Relaxed structures: Fm-3m ScSe(100) on Fm-3m MgO(100)

5 cells of ScSe(100) on 8 of MgO(100), with [031] along [001]; the film is strained by −2.9% and −2.9% in the plane and +0.9% along its normal. The learned potential PET-MAD placed the film on the substrate, for up to three pairs of terminations. DFT then relaxed up to 6 Å on each side of the interface, with the rest of the substrate held and the rest of the film rigid, and the same atoms of each slab alone.

The interface (72 Mg, 72 O, 25 Sc and 25 Se atoms), relaxed in r2SCAN+rVV10:
194
Lattice="5.9181 5.9181 0 -5.9181 5.9181 0 0 0 44.8" pbc="T T F"
O 1.477 1.479 6.747
O -1.482 4.438 6.747
O 1.477 4.438 6.747
O 4.436 4.438 6.747
O -1.482 7.397 6.747
O 1.477 7.398 6.747
O 4.436 7.397 6.747
O 1.477 10.357 6.747
Mg -0.003 2.959 6.763
Mg 2.956 2.959 6.763
Mg -2.962 5.918 6.763
Mg -0.003 5.918 6.763
Mg 2.956 5.918 6.763
Mg 5.915 5.918 6.763
Mg -0.003 8.877 6.763
Mg 2.956 8.877 6.763
Mg 1.477 1.479 8.851
O -0.003 2.958 8.87
O 2.956 2.959 8.87
Mg -1.482 4.439 8.851
Mg 1.477 4.439 8.851
Mg 4.436 4.439 8.851
O -2.962 5.918 8.87
O -0.003 5.918 8.87
O 2.956 5.918 8.87
O 5.915 5.918 8.87
Mg -1.482 7.397 8.851
Mg 1.477 7.397 8.851
Mg 4.436 7.397 8.851
O -0.003 8.877 8.87
O 2.956 8.877 8.87
Mg 1.477 10.357 8.851
Mg -0.002 2.959 10.945
Mg 2.957 2.959 10.945
Mg -2.961 5.918 10.945
Mg -0.002 5.918 10.945
Mg 2.957 5.918 10.945
Mg 5.916 5.918 10.945
Mg -0.002 8.877 10.945
Mg 2.957 8.877 10.945
O 1.478 1.479 10.963
O -1.481 4.438 10.963
O 1.478 4.438 10.963
O 4.437 4.438 10.963
O -1.481 7.397 10.963
O 1.478 7.397 10.963
O 4.437 7.397 10.963
O 1.478 10.356 10.963
O 0 0 13.046
Mg -1.48 1.48 13.046
Mg 1.48 1.48 13.046
O -2.959 2.959 13.046
O 0 2.959 13.046
O 2.959 2.959 13.046
Mg -4.439 4.439 13.046
Mg -1.48 4.439 13.046
Mg 1.479 4.439 13.046
Mg 4.439 4.439 13.046
O -2.959 5.918 13.046
O 0 5.918 13.046
O 2.959 5.918 13.046
Mg -1.48 7.398 13.046
Mg 1.479 7.398 13.046
O 0 8.877 13.046
Mg 0 0 15.138
O -1.48 1.48 15.138
O 1.48 1.48 15.138
Mg -2.959 2.959 15.138
Mg 0 2.959 15.138
Mg 2.959 2.959 15.138
O -4.439 4.439 15.138
O -1.48 4.439 15.138
O 1.479 4.439 15.138
O 4.439 4.439 15.138
Mg -2.959 5.918 15.138
Mg 0 5.918 15.138
Mg 2.959 5.918 15.138
O -1.48 7.398 15.138
O 1.479 7.398 15.138
Mg 0 8.877 15.138
O 0 0 17.23
Mg -1.48 1.48 17.23
Mg 1.48 1.48 17.23
O -2.959 2.959 17.23
O 0 2.959 17.23
O 2.959 2.959 17.23
Mg -4.439 4.439 17.23
Mg -1.48 4.439 17.23
Mg 1.479 4.439 17.23
Mg 4.439 4.439 17.23
O -2.959 5.918 17.23
O 0 5.918 17.23
O 2.959 5.918 17.23
Mg -1.48 7.398 17.23
Mg 1.479 7.398 17.23
O 0 8.877 17.23
O -1.48 1.482 19.329
Mg -2.961 2.962 19.333
Mg -0.002 2.958 19.33
O -4.437 4.44 19.334
O -1.483 4.438 19.333
O 1.478 4.437 19.325
Mg -5.915 5.92 19.331
Mg -2.959 5.916 19.335
Mg -0.004 5.917 19.33
Mg 2.958 5.92 19.325
O -4.437 7.395 19.331
O -1.479 7.395 19.331
O 1.477 7.4 19.329
Mg -2.957 8.874 19.327
Mg 0.002 8.878 19.331
O -1.477 10.358 19.326
Mg -1.482 1.484 21.431
O -2.965 2.968 21.444
O -0.005 2.956 21.426
Mg -4.437 4.444 21.448
Mg -1.485 4.434 21.446
Mg 1.476 4.434 21.416
O -5.91 5.922 21.43
O -0.009 5.912 21.426
O 2.956 5.923 21.403
Mg -4.433 7.395 21.438
Mg -1.477 7.392 21.438
Mg 1.474 7.402 21.43
O -2.954 8.87 21.413
O 0.004 8.882 21.43
Mg -1.475 10.36 21.419
O -2.958 5.911 21.454
Mg 0.01 2.952 23.515
Mg 2.971 2.972 23.485
O 1.489 4.432 23.496
O 4.431 4.452 23.504
Mg 0.01 5.906 23.515
Mg 2.949 5.913 23.463
Mg 5.903 5.931 23.525
O 1.468 7.387 23.532
O 4.426 7.391 23.532
Mg -0.008 8.882 23.523
O 1.491 1.495 23.558
O -1.471 4.419 23.603
Mg -2.954 5.927 23.578
O -1.465 7.401 23.555
Mg 2.95 8.863 23.556
O 1.463 10.368 23.618
Se 1.046 4.888 26.649
Se -1.343 9.587 26.65
Se -0.148 1.308 26.652
Se -2.522 6.064 26.659
Se 2.246 8.406 26.654
Sc -1.315 3.7 27.218
Sc -0.142 7.242 27.25
Sc 1.035 10.763 27.207
Sc 2.202 2.508 27.259
Sc 3.416 6.041 27.281
Sc -0.144 1.317 29.397
Sc 1.039 4.866 29.398
Sc -2.51 6.051 29.401
Sc 2.221 8.418 29.398
Sc -1.327 9.602 29.397
Se 2.223 2.5 29.902
Se -1.329 3.683 29.883
Se 3.406 6.051 29.912
Se -0.144 7.234 29.898
Se 1.04 10.787 29.878
Se -0.146 1.319 32.595
Sc 2.222 2.503 32.595
Sc -1.329 3.687 32.595
Se 1.038 4.87 32.595
Se -2.513 6.054 32.595
Sc 3.405 6.054 32.595
Sc -0.146 7.237 32.595
Se 2.222 8.421 32.595
Se -1.329 9.605 32.595
Sc 1.038 10.788 32.595
Se 2.217 2.491 35.249
Se -1.334 3.674 35.249
Se 3.4 6.042 35.249
Se -0.15 7.225 35.249
Se 1.033 10.776 35.249
Sc -0.149 1.307 35.467
Sc 1.034 4.858 35.467
Sc -2.516 6.041 35.467
Sc 2.218 8.408 35.467
Sc -1.333 9.592 35.467
Sc 2.215 2.492 37.83
Sc -1.336 3.676 37.83
Sc 3.399 6.043 37.83
Sc -0.152 7.226 37.83
Sc 1.031 10.777 37.83
Se -0.153 1.307 38.272
Se 1.031 4.858 38.272
Se -2.52 6.042 38.272
Se 2.215 8.409 38.272
Se -1.336 9.593 38.272

The strained slab of Fm-3m ScSe(100) alone (25 Sc and 25 Se atoms), relaxed in r2SCAN+rVV10:
50
Lattice="5.9181 5.9181 0 -5.9181 5.9181 0 0 0 25.6" pbc="T T F"
Se -0.147 1.327 6.829
Se 1.037 4.878 6.829
Se -2.514 6.061 6.829
Se 2.221 8.429 6.829
Se -1.33 9.612 6.83
Sc 2.221 2.511 7.459
Sc -1.33 3.694 7.459
Sc 3.404 6.062 7.459
Sc -0.147 7.245 7.459
Sc 1.037 10.796 7.459
Sc -0.147 1.327 9.588
Sc 1.037 4.878 9.588
Sc -2.514 6.061 9.588
Sc 2.22 8.429 9.588
Sc -1.33 9.612 9.588
Se 2.22 2.511 10.111
Se -1.33 3.694 10.111
Se 3.404 6.062 10.111
Se -0.147 7.245 10.111
Se 1.037 10.796 10.111
Se -0.146 1.331 12.813
Sc 2.222 2.514 12.813
Sc -1.329 3.698 12.813
Sc -4.88 4.882 12.813
Se 1.038 4.882 12.813
Se -2.513 6.065 12.813
Sc 3.405 6.065 12.813
Sc -0.146 7.249 12.813
Se 2.222 8.433 12.813
Se -1.329 9.616 12.813
Se 2.217 2.502 15.467
Se -1.334 3.686 15.467
Se 3.4 6.053 15.467
Se -0.15 7.237 15.467
Se 1.033 10.788 15.467
Sc -0.149 1.318 15.685
Sc 1.034 4.869 15.685
Sc -2.516 6.053 15.685
Sc 2.218 8.42 15.685
Sc -1.333 9.604 15.685
Sc 2.215 2.503 18.048
Sc -1.336 3.687 18.048
Sc 3.399 6.054 18.048
Sc -0.152 7.238 18.048
Sc 1.031 10.789 18.048
Se -0.153 1.319 18.49
Se 1.031 4.87 18.49
Se -2.52 6.053 18.49
Se 2.215 8.421 18.49
Se -1.336 9.604 18.49
